Relaxed structures from a DFT study of the fcc Rh(111) / 4 atomic planes of rock-salt HfN(001) / fcc Rh(111) junction

They can include metastable forms and reference structures, such as a clean host or a free molecule. Learned potentials proposed many of the starting structures, and made any amorphous part.

The stack (Hf12N12Rh50), relaxed in r2SCAN under constraints:
74
Lattice="4.6118 0 0 -2.3059 6.7419 0 0 0 43" pbc="T T F"
Rh 3.107 0 6.5
Rh 0.801 1.348 6.5
Rh 3.107 2.697 6.5
Rh 0.801 4.045 6.5
Rh -1.504 5.394 6.5
Rh 1.563 0 8.698
Rh 3.869 1.348 8.698
Rh 1.563 2.697 8.698
Rh -0.742 4.045 8.698
Rh 1.563 5.394 8.698
Rh 0.018 0.002 10.878
Rh 2.327 1.349 10.868
Rh 0.021 2.697 10.863
Rh 2.327 4.045 10.867
Rh 0.018 5.392 10.878
Rh 3.077 0.004 13.066
Rh 0.787 1.353 13.071
Rh 3.093 2.698 13.054
Rh 0.787 4.045 13.07
Rh -1.533 5.393 13.066
Rh 3.843 1.376 15.286
Rh 1.549 2.704 15.327
Rh -0.768 4.018 15.286
Rh 1.534 5.421 15.312
Rh -0.772 6.72 15.318
Hf 2.736 0.418 17.595
Hf 0.349 2.669 17.616
Hf 2.73 4.919 17.592
N 0.399 0.422 18.187
N 2.707 2.669 18.19
N 0.399 4.915 18.187
Hf 0.407 0.42 20.236
Hf 2.7 2.669 20.236
Hf 0.406 4.917 20.235
N 2.706 0.421 20.374
N 0.404 2.669 20.37
N 2.706 4.916 20.376
N 0.4 0.421 22.611
N 2.71 2.669 22.616
N 0.4 4.916 22.61
Hf 2.712 0.42 22.75
Hf 0.394 2.669 22.749
Hf 2.712 4.917 22.75
N 2.705 0.422 24.798
N 0.401 2.669 24.795
N 2.705 4.915 24.798
Hf 0.428 0.418 25.391
Hf 2.654 2.669 25.369
Hf 0.426 4.919 25.392
Rh 1.537 1.36 27.7
Rh -0.757 2.684 27.658
Rh 1.538 4.002 27.7
Rh -0.772 5.404 27.672
Rh 1.534 6.703 27.669
Rh 3.093 1.335 29.914
Rh 0.788 2.681 29.931
Rh 3.093 4.028 29.915
Rh 0.772 5.376 29.919
Rh -1.534 6.729 29.92
Rh 0.021 1.332 32.117
Rh 2.327 2.68 32.122
Rh 0.021 4.028 32.118
Rh 2.324 5.375 32.107
Rh 0.018 6.727 32.107
Rh 1.563 1.331 34.287
Rh -0.742 2.68 34.287
Rh 1.563 4.028 34.287
Rh -0.742 5.376 34.287
Rh 1.563 6.725 34.287
Rh 3.107 1.331 36.485
Rh 0.801 2.68 36.485
Rh 3.107 4.028 36.485
Rh 0.801 5.376 36.485
Rh -1.504 6.725 36.485

The stack (Hf12N12Rh50), relaxed in r2SCAN under constraints:
74
Lattice="4.6118 0 0 -2.3059 6.7419 0 0 0 43" pbc="T T F"
Rh 2.209 0.906 6.5
Rh -0.097 2.254 6.5
Rh 2.209 3.603 6.5
Rh -0.097 4.951 6.5
Rh 2.209 6.299 6.5
Rh 0.665 0.906 8.698
Rh 2.971 2.254 8.698
Rh 0.665 3.603 8.698
Rh -1.641 4.951 8.698
Rh 0.665 6.299 8.698
Rh 3.735 0.906 10.863
Rh 1.428 2.254 10.868
Rh -0.88 3.601 10.878
Rh 1.426 4.953 10.878
Rh -0.878 6.3 10.867
Rh 2.195 0.908 13.054
Rh -0.112 2.254 13.071
Rh 2.179 3.603 13.066
Rh -0.126 4.955 13.066
Rh 2.195 6.304 13.07
Rh 0.65 0.906 15.326
Rh 2.944 2.231 15.285
Rh 0.636 3.63 15.317
Rh -1.67 4.929 15.313
Rh 0.639 6.331 15.286
Hf 4.063 0.93 17.615
Hf 1.837 3.18 17.595
Hf -0.474 5.421 17.593
N 1.806 0.93 18.19
N -0.499 3.175 18.187
N 1.81 5.426 18.187
Hf 1.805 0.929 20.236
Hf -0.491 3.179 20.235
Hf 1.811 5.423 20.235
N 4.116 0.929 20.371
N 1.808 3.178 20.374
N -0.496 5.424 20.374
N 1.81 0.93 22.611
N -0.498 3.176 22.609
N 1.81 5.425 22.612
Hf 4.117 0.931 22.751
Hf 1.814 3.175 22.751
Hf -0.501 5.424 22.751
N 4.115 0.926 24.798
N 1.806 3.181 24.799
N -0.499 5.424 24.796
Hf 1.837 0.933 25.393
Hf -0.474 3.174 25.396
Hf 1.756 5.424 25.373
Rh 0.611 1.378 27.655
Rh 2.917 2.677 27.66
Rh 0.617 4.079 27.701
Rh -1.677 5.395 27.657
Rh 0.616 6.722 27.701
Rh 4.484 0.004 29.92
Rh 2.15 1.356 29.921
Rh -0.154 2.701 29.921
Rh 2.179 4.054 29.922
Rh -0.125 5.4 29.94
Rh 2.925 0.01 32.114
Rh 0.617 1.355 32.113
Rh 2.923 2.706 32.112
Rh 0.62 4.05 32.115
Rh -1.685 5.401 32.12
Rh 1.382 0.007 34.29
Rh 3.688 1.355 34.29
Rh 1.382 2.704 34.29
Rh -0.924 4.052 34.29
Rh 1.382 5.401 34.29
Rh 4.45 0.007 36.488
Rh 2.144 1.355 36.488
Rh -0.162 2.704 36.488
Rh 2.144 4.052 36.488
Rh -0.162 5.401 36.488

The stack (Hf12N12Rh50), relaxed in r2SCAN under constraints:
74
Lattice="4.6118 0 0 -2.3059 6.7419 0 0 0 43" pbc="T T F"
Rh 3.107 0 6.5
Rh 0.801 1.348 6.5
Rh 3.107 2.697 6.5
Rh 0.801 4.045 6.5
Rh -1.504 5.394 6.5
Rh 1.563 0 8.698
Rh 3.869 1.348 8.698
Rh 1.563 2.697 8.698
Rh -0.742 4.045 8.698
Rh 1.563 5.394 8.698
Rh 2.325 1.351 10.869
Rh 0.02 2.697 10.877
Rh 2.328 4.045 10.876
Rh 0.021 5.392 10.877
Rh -2.286 6.739 10.868
Rh 3.069 0.001 13.05
Rh 0.763 1.349 13.052
Rh 3.085 2.701 13.069
Rh 0.803 4.046 13.074
Rh -1.528 5.391 13.07
Rh 0.01 0.043 15.298
Rh 2.317 1.307 15.294
Rh 0.025 2.708 15.301
Rh 0.025 5.391 15.298
Rh 2.336 4.044 15.377
Hf 3.443 1.835 17.59
Hf 1.064 4.078 17.617
Hf -1.162 6.323 17.593
N 1.117 1.823 18.188
N -1.186 4.079 18.191
N 1.116 6.334 18.188
Hf 1.117 1.83 20.235
Hf -1.201 4.078 20.238
Hf 1.118 6.327 20.235
N 3.419 1.832 20.38
N 1.118 4.079 20.367
N -1.194 6.326 20.38
N 1.113 1.831 22.612
N -1.188 4.079 22.613
N 1.113 6.326 22.612
Hf 3.424 1.829 22.752
Hf 1.106 4.078 22.752
Hf -1.187 6.328 22.752
N 3.418 1.835 24.801
N 1.115 4.078 24.796
N -1.194 6.323 24.8
Hf 1.137 1.828 25.397
Hf -1.245 4.078 25.374
Hf 1.143 6.33 25.394
Rh 2.222 0.027 27.656
Rh -0.084 1.327 27.662
Rh 2.229 2.729 27.702
Rh -0.066 4.044 27.658
Rh 2.227 5.372 27.702
Rh 3.761 0.005 29.922
Rh 1.457 1.351 29.923
Rh -0.822 2.703 29.923
Rh 1.486 4.049 29.941
Rh -0.823 5.395 29.921
Rh 2.228 0.004 32.114
Rh -0.077 1.355 32.113
Rh 2.231 2.699 32.116
Rh -0.074 4.051 32.121
Rh 2.23 5.401 32.116
Rh 0.687 0.005 34.291
Rh 2.993 1.353 34.291
Rh 0.687 2.701 34.291
Rh 2.993 4.05 34.291
Rh 0.687 5.398 34.291
Rh 3.755 0.005 36.489
Rh 1.449 1.353 36.489
Rh -0.857 2.701 36.489
Rh 1.449 4.05 36.489
Rh -0.857 5.398 36.489

One of the parted halves (Hf12N12Rh25), relaxed in r2SCAN with the first 10 atoms held:
49
Lattice="4.6118 0 0 -2.3059 6.7419 0 0 0 43" pbc="T T F"
Rh 3.107 0 6.5
Rh 0.801 1.348 6.5
Rh 3.107 2.697 6.5
Rh 0.801 4.045 6.5
Rh -1.504 5.394 6.5
Rh 1.563 0 8.698
Rh 3.869 1.348 8.698
Rh 1.563 2.697 8.698
Rh -0.742 4.045 8.698
Rh 1.563 5.394 8.698
Rh 0.018 0.002 10.88
Rh 2.327 1.349 10.869
Rh 0.022 2.697 10.864
Rh 2.327 4.045 10.869
Rh 0.018 5.392 10.88
Rh 3.078 0.004 13.069
Rh 0.788 1.354 13.071
Rh 3.094 2.699 13.055
Rh 0.787 4.044 13.071
Rh -1.536 5.394 13.069
Rh 3.844 1.379 15.283
Rh 1.548 2.696 15.315
Rh -0.768 4.025 15.283
Rh 1.537 5.419 15.313
Rh -0.768 6.723 15.31
Hf 2.728 0.483 17.622
Hf 0.352 2.732 17.64
Hf 2.735 4.983 17.625
N 0.401 0.487 18.16
N 2.703 2.733 18.162
N 0.403 4.979 18.16
Hf 0.404 0.484 20.245
Hf 2.702 2.733 20.246
Hf 0.404 4.981 20.245
N 2.707 0.485 20.274
N 0.401 2.732 20.273
N 2.708 4.98 20.274
N 0.402 0.486 22.536
N 2.707 2.732 22.536
N 0.402 4.981 22.535
Hf 2.708 0.485 22.596
Hf 0.401 2.734 22.596
Hf 2.708 4.979 22.596
Hf 0.402 0.485 24.715
Hf 2.708 2.733 24.715
Hf 0.402 4.98 24.715
N 2.707 0.486 24.927
N 0.402 2.732 24.927
N 2.707 4.981 24.928

One of the parted halves (Rh25), relaxed in r2SCAN with the first 10 atoms held:
25
Lattice="4.6118 0 0 -2.3059 6.7419 0 0 0 43" pbc="T T F"
Rh 1.563 1.331 34.287
Rh -0.742 2.68 34.287
Rh 1.563 4.028 34.287
Rh -0.742 5.376 34.287
Rh 1.563 6.725 34.287
Rh 3.107 1.331 36.485
Rh 0.801 2.68 36.485
Rh 3.107 4.028 36.485
Rh 0.801 5.376 36.485
Rh -1.504 6.725 36.485
Rh 1.541 1.333 27.749
Rh -0.764 2.681 27.748
Rh 1.542 4.03 27.748
Rh -0.764 5.378 27.748
Rh 1.542 6.726 27.749
Rh 3.087 1.333 29.905
Rh 0.781 2.681 29.904
Rh 3.087 4.03 29.904
Rh 0.781 5.378 29.905
Rh -1.525 6.727 29.905
Rh 0.019 1.332 32.099
Rh 2.325 2.681 32.098
Rh 0.02 4.029 32.098
Rh 2.325 5.377 32.099
Rh 0.019 6.726 32.099
